Relaxed structures: Si0.34375Ge0.65625/Ge on Si(001)

Each layer is strained to the substrate's lattice, and an alloy is one quasirandom cell.

A superlattice of the two layers (Ge81Si15), relaxed in r2SCAN:
96
Lattice="7.682 0 0 0 7.682 0 0 0 34.435" pbc="T T T"
Ge 3.844 0.002 0.721
Ge 3.867 3.841 0.749
Ge 7.658 3.848 0.737
Ge 7.679 7.677 0.698
Ge 1.917 3.859 2.176
Si 5.768 3.86 2.165
Ge 1.909 7.663 2.153
Ge 5.773 7.665 2.165
Si 5.769 5.737 3.543
Ge 1.888 1.909 3.604
Ge 5.795 1.95 3.582
Si 1.915 5.772 3.564
Ge 3.846 5.785 4.938
Ge 3.847 1.897 5.008
Si 7.677 1.923 5.031
Ge 7.679 5.759 4.963
Si 7.655 0.005 6.371
Si 0.024 3.835 6.376
Ge 3.815 3.86 6.398
Si 3.87 7.662 6.39
Si 1.89 3.87 7.778
Ge 5.793 3.869 7.78
Ge 1.917 7.654 7.755
Si 5.767 7.652 7.756
Ge 1.915 1.947 9.169
Ge 5.765 1.887 9.164
Si 1.911 5.739 9.166
Si 5.769 5.79 9.162
Ge 3.844 1.926 10.613
Ge 7.678 1.919 10.623
Ge 3.843 5.757 10.553
Ge 7.679 5.764 10.563
Ge 7.649 3.861 12.048
Ge 0.007 7.663 12.037
Ge 3.834 7.668 12.03
Ge 3.874 3.857 12.052
Ge 1.917 3.87 13.472
Si 5.764 3.87 13.481
Ge 1.92 7.652 13.491
Ge 5.762 7.653 13.476
Ge 1.894 1.925 14.908
Ge 5.787 1.947 14.882
Si 5.761 5.737 14.872
Si 1.921 5.755 14.896
Ge 3.846 1.926 16.32
Si 7.675 1.926 16.317
Ge 3.846 5.755 16.278
Ge 7.677 5.756 16.275
Ge 7.675 0.018 17.717
Ge 7.68 3.823 17.729
Ge 3.848 7.671 17.746
Ge 3.842 3.85 17.756
Ge 1.914 3.843 19.192
Ge 5.767 3.843 19.194
Ge 1.914 7.68 19.179
Ge 5.768 7.679 19.192
Ge 1.92 1.917 20.637
Ge 5.762 1.92 20.641
Ge 1.913 5.764 20.64
Ge 5.769 5.762 20.645
Ge 0.001 1.92 22.093
Ge 3.84 1.919 22.091
Ge 0.001 5.762 22.101
Ge 3.84 5.763 22.087
Ge 0 0.002 23.548
Ge 0.001 3.839 23.547
Ge 3.84 3.842 23.542
Ge 3.841 7.681 23.543
Ge 1.921 0 24.997
Ge 5.761 0 24.997
Ge 1.921 3.841 24.997
Ge 5.761 3.841 24.997
Ge 1.921 1.92 26.448
Ge 5.761 1.92 26.449
Ge 1.921 5.762 26.449
Ge 5.762 5.762 26.45
Ge 0.001 1.919 27.901
Ge 3.84 1.919 27.9
Ge 0.001 5.763 27.902
Ge 3.84 5.763 27.902
Ge 3.841 3.84 29.348
Ge 0.003 0.001 29.357
Ge 3.838 0.001 29.355
Ge 0 3.84 29.352
Ge 1.922 0.002 30.816
Ge 5.76 0.002 30.804
Ge 1.923 3.84 30.801
Ge 5.759 3.84 30.799
Ge 5.757 5.759 32.249
Ge 1.922 1.929 32.266
Ge 5.761 1.923 32.255
Ge 1.925 5.754 32.259
Ge 3.846 1.928 33.716
Ge 7.678 1.931 33.71
Ge 3.846 5.756 33.714
Ge 7.678 5.753 33.695
